Relaxed surfaces of LaNiSn2 (Cmcm)

Miller indices refer to the conventional cell with roughly a = 4.5 Å, b = 18.3 Å, c = 4.6 Å. A slab's termination, or an adsorbate's site, needn't be the most stable one. Unless it was free, the lattice is the bulk crystal's, which may come from another functional.

A (131) slab with O added as an adsorbate (6 La, 6 Ni, 1 O and 12 Sn atoms), relaxed in RPBE with the first 15 atoms held:
25
Lattice="6.5107 0 0 -1.6794 10.4994 0 0 0 23.1126" pbc="T T F"
Ni 2.325 0.339 7.227
Sn 0.429 4.752 7.234
Sn 2.6 2.837 7.272
Sn -0.976 8.845 7.298
Sn 2.427 8.96 7.326
La 5.763 1.483 7.421
La 3.895 5.95 7.789
Ni 0.802 7.063 8.223
Ni 3.991 9.387 9.551
La 2.405 0.124 9.906
Sn 3.935 3.373 9.913
Sn -0.838 7.507 10.269
Sn 2.311 7.534 10.344
Sn 5.728 1.168 10.699
La 0.746 4.418 10.707
Ni 3.978 5.649 11.002
Ni 0.764 7.902 12.414
Sn 1.096 1.769 12.833
La 3.809 9.245 12.941
Sn 2.471 6.022 13.295
Sn 5.474 6.115 13.25
La 4.251 2.559 13.39
Ni 0.64 4.182 13.436
O 4.321 0.388 14.026
Sn 0.603 9.811 14.111

A (131) slab with O added as an adsorbate (6 La, 6 Ni, 1 O and 12 Sn atoms), relaxed in RPBE with the first 15 atoms held:
25
Lattice="6.5107 0 0 -1.6794 10.4994 0 0 0 23.1126" pbc="T T F"
Ni 2.325 0.339 7.227
Sn 0.429 4.752 7.234
Sn 2.6 2.837 7.272
Sn -0.976 8.845 7.298
Sn 2.427 8.96 7.326
La 5.763 1.483 7.421
La 3.895 5.95 7.789
Ni 0.802 7.063 8.223
Ni 3.991 9.387 9.551
La 2.405 0.124 9.906
Sn 3.935 3.373 9.913
Sn -0.838 7.507 10.269
Sn 2.311 7.534 10.344
Sn 5.728 1.168 10.699
La 0.746 4.418 10.707
Ni 3.987 5.652 10.996
Ni 0.675 7.81 12.369
Sn 1.009 1.787 13.06
La 4.013 9.367 13.067
Sn 5.465 6.05 13.249
Sn 2.509 6.125 13.306
Ni 0.76 4.249 13.409
La 4.321 2.625 13.459
Sn 0.87 9.973 13.618
O 5.622 0.976 14.1

A (131) slab with CO added as an adsorbate (1 C, 6 La, 6 Ni, 1 O and 12 Sn atoms), relaxed in RPBE with the first 15 atoms held:
26
Lattice="6.5107 0 0 -1.6794 10.4994 0 0 0 23.1126" pbc="T T F"
Ni 2.325 0.339 7.227
Sn 0.429 4.752 7.234
Sn 2.6 2.837 7.272
Sn -0.976 8.845 7.298
Sn 2.427 8.96 7.326
La 5.763 1.483 7.421
La 3.895 5.95 7.789
Ni 0.802 7.063 8.223
Ni 3.991 9.387 9.551
La 2.405 0.124 9.906
Sn 3.935 3.373 9.913
Sn -0.838 7.507 10.269
Sn 2.311 7.534 10.344
Sn 5.728 1.168 10.699
La 0.746 4.418 10.707
Ni 4.017 5.637 11.078
Ni 0.671 7.975 12.389
La 4.119 9.084 12.84
Sn 0.652 1.783 13.208
La 3.924 3.077 13.251
Sn -0.897 6.056 13.29
Sn 2.435 6.187 13.259
Sn 1.048 10.281 13.389
Ni 0.874 4.205 13.938
C 1.022 4.15 15.7
O 1.123 4.12 16.86

A (131) slab (6 La, 6 Ni and 12 Sn atoms), relaxed in RPBE with the first 15 atoms held:
24
Lattice="6.5107 0 0 -1.6794 10.4994 0 0 0 23.1126" pbc="T T F"
Ni 2.325 0.339 7.227
Sn 0.429 4.752 7.234
Sn 2.6 2.837 7.272
Sn -0.976 8.845 7.298
Sn 2.427 8.96 7.326
La 5.763 1.483 7.421
La 3.895 5.95 7.789
Ni 0.802 7.063 8.223
Ni 3.991 9.387 9.551
La 2.405 0.124 9.906
Sn 3.935 3.373 9.913
Sn -0.838 7.507 10.269
Sn 2.311 7.534 10.344
Sn 5.728 1.168 10.699
La 0.746 4.418 10.707
Ni 3.995 5.653 11.062
Ni 0.672 7.976 12.388
La 4.092 9.09 12.825
La 3.902 3.053 13.194
Sn 0.552 1.702 13.349
Sn -0.953 6.083 13.295
Sn 2.446 6.19 13.314
Ni 0.822 4.198 13.395
Sn 1.042 10.285 13.379
